Relaxed surfaces of SmAu3Pd2 (C2221)

Miller indices refer to the conventional cell with roughly a = 7.7 Å, b = 7.7 Å, c = 7.7 Å. A slab's termination, or an adsorbate's site, needn't be the most stable one. Unless it was free, the lattice is the bulk crystal's, which may come from another functional.

A (110) slab with C added as an adsorbate (12 Au, 1 C, 8 Pd and 4 Sm atoms), relaxed in RPBE with the first 17 atoms held:
25
Lattice="5.5094 0 0 0 7.7915 0 0 0 26.5067" pbc="T T F"
Au 4.103 3.249 6.658
Au 5.466 0.856 7.754
Pd 2.712 0.982 7.917
Sm 1.405 3.843 8.145
Au 4.057 5.895 8.072
Pd 1.362 6.725 9.08
Pd 4.199 2.802 9.362
Sm 4.128 0.016 10.573
Au 1.484 1.918 10.616
Pd 2.733 4.822 10.599
Au 5.476 4.877 10.654
Au 1.43 6.864 11.897
Au 4.079 2.968 12.11
Pd 2.776 0.926 13.408
Au 0.034 0.981 13.353
Sm 1.382 3.912 13.433
Au 4.025 5.814 13.391
Pd 1.367 6.789 14.723
Pd 4.122 2.819 14.944
Sm 4.069 0.012 15.947
Au 1.42 2.134 15.909
Pd 2.68 4.806 16.209
Au 5.339 4.804 16.296
C 1.34 6.187 16.64
Au 1.413 0.004 17.858

A (110) slab with C added as an adsorbate (12 Au, 1 C, 8 Pd and 4 Sm atoms), relaxed in RPBE with the first 17 atoms held:
25
Lattice="5.5094 0 0 0 7.7915 0 0 0 26.5067" pbc="T T F"
Au 4.103 3.249 6.658
Au 5.466 0.856 7.754
Pd 2.712 0.982 7.917
Sm 1.405 3.843 8.145
Au 4.057 5.895 8.072
Pd 1.362 6.725 9.08
Pd 4.199 2.802 9.362
Sm 4.128 0.016 10.573
Au 1.484 1.918 10.616
Pd 2.733 4.822 10.599
Au 5.476 4.877 10.654
Au 1.43 6.864 11.897
Au 4.079 2.968 12.11
Pd 2.776 0.926 13.408
Au 0.034 0.981 13.353
Sm 1.382 3.912 13.433
Au 4.025 5.814 13.391
Pd 1.403 6.64 14.683
Pd 4.128 2.855 14.933
Sm 3.921 0.021 15.947
Au 1.178 1.86 15.977
Au 5.21 5.008 16.214
C 3.002 2.724 16.516
Pd 2.429 4.572 16.458
Au 1.254 7.09 17.42

A (110) slab (12 Au, 8 Pd and 4 Sm atoms), relaxed in RPBE with the first 17 atoms held:
24
Lattice="5.5094 0 0 0 7.7915 0 0 0 26.5067" pbc="T T F"
Au 4.103 3.249 6.658
Au 5.466 0.856 7.754
Pd 2.712 0.982 7.917
Sm 1.405 3.843 8.145
Au 4.057 5.895 8.072
Pd 1.362 6.725 9.08
Pd 4.199 2.802 9.362
Sm 4.128 0.016 10.573
Au 1.484 1.918 10.616
Pd 2.733 4.822 10.599
Au 5.476 4.877 10.654
Au 1.43 6.864 11.897
Au 4.079 2.968 12.11
Pd 2.776 0.926 13.408
Au 0.034 0.981 13.353
Sm 1.382 3.912 13.433
Au 4.025 5.814 13.391
Pd 1.305 6.696 14.644
Pd 4.154 2.835 14.923
Au 1.464 2.012 15.938
Sm 4.101 7.737 15.864
Pd 2.785 4.872 16.084
Au 0.033 4.759 16.269
Au 1.4 7.155 17.342

A (110) slab with CH3 added as an adsorbate (12 Au, 1 C, 3 H, 8 Pd and 4 Sm atoms), relaxed in RPBE with the first 17 atoms held:
28
Lattice="5.5094 0 0 0 7.7915 0 0 0 26.5067" pbc="T T F"
Au 4.103 3.249 6.658
Au 5.466 0.856 7.754
Pd 2.712 0.982 7.917
Sm 1.405 3.843 8.145
Au 4.057 5.895 8.072
Pd 1.362 6.725 9.08
Pd 4.199 2.802 9.362
Sm 4.128 0.016 10.573
Au 1.484 1.918 10.616
Pd 2.733 4.822 10.599
Au 5.476 4.877 10.654
Au 1.43 6.864 11.897
Au 4.079 2.968 12.11
Pd 2.776 0.926 13.408
Au 0.034 0.981 13.353
Sm 1.382 3.912 13.433
Au 4.025 5.814 13.391
Pd 1.323 6.786 14.73
Pd 4.158 2.782 14.957
Au 1.443 2.028 15.85
Sm 4.104 7.693 15.9
Pd 2.8 4.882 16.007
Au 0.059 4.78 16.175
Au 1.447 7.047 17.496
C 1.534 0.095 19.424
H 1.261 1.157 19.413
H 2.555 7.773 19.818
H 0.837 7.321 20.06
